Relaxed crystal structures

Pd2TeI2 (I41/amd), relaxed in r2SCAN+rVV10:
{"group": "I4_1/amd", "origin": 2, "cell": {"a": 7.775, "c": 13.539}, "sites": [["Pd", "8c", 0, 0, 0], ["Te", "4a", 0, 0.75, 0.125], ["I", "8e", 0, 0.25, 0.1306]]}

PdIBr (P21/c), relaxed in r2SCAN+rVV10:
{"group": "P2_1/c", "cell": {"a": 6.474, "b": 8.273, "c": 6.671, "beta": 104.53}, "sites": [["Pd", "4e", 0.2477, 0.1312, -0.0003], ["I", "4e", 0.9832, 0.0909, 0.2309], ["Br", "4e", 0.4668, 0.1657, 0.7434]]}
